Relaxed surfaces of Y5Si2Sb2 (Cmce)

Miller indices refer to the conventional cell with roughly a = 15.0 Å, b = 7.9 Å, c = 7.9 Å. A slab's termination, or an adsorbate's site, needn't be the most stable one. Unless it was free, the lattice is the bulk crystal's, which may come from another functional.

A (100) slab (8 Sb, 8 Si and 20 Y atoms), relaxed in r2SCAN:
36
Lattice="7.8771 0 0 0 7.898 0 0 0 29.0506" pbc="T T F"
Sb 3.939 0 7.644
Sb 0 3.949 7.644
Y 1.371 1.379 8.842
Y 5.309 2.57 8.842
Y 2.568 5.328 8.842
Y 6.506 6.519 8.842
Si 6.858 1.021 10.735
Si 2.919 2.928 10.735
Si 4.958 4.97 10.735
Si 1.019 6.877 10.735
Y 3.939 0 10.77
Y 0 3.949 10.77
Y 1.309 1.309 12.652
Y 5.248 2.64 12.652
Y 2.629 5.258 12.652
Y 6.568 6.589 12.652
Sb 3.939 0 13.857
Sb 0 3.949 13.857
Sb 0 0 15.194
Sb 3.939 3.949 15.194
Y 5.248 1.309 16.399
Y 1.309 2.64 16.399
Y 6.568 5.258 16.399
Y 2.629 6.589 16.399
Y 0 0 18.281
Si 2.919 1.021 18.316
Si 6.858 2.928 18.316
Y 3.939 3.949 18.281
Si 1.019 4.97 18.316
Si 4.958 6.877 18.316
Y 5.309 1.379 20.209
Y 1.371 2.57 20.209
Y 6.506 5.328 20.209
Y 2.568 6.519 20.209
Sb 0 0 21.406
Sb 3.939 3.949 21.406
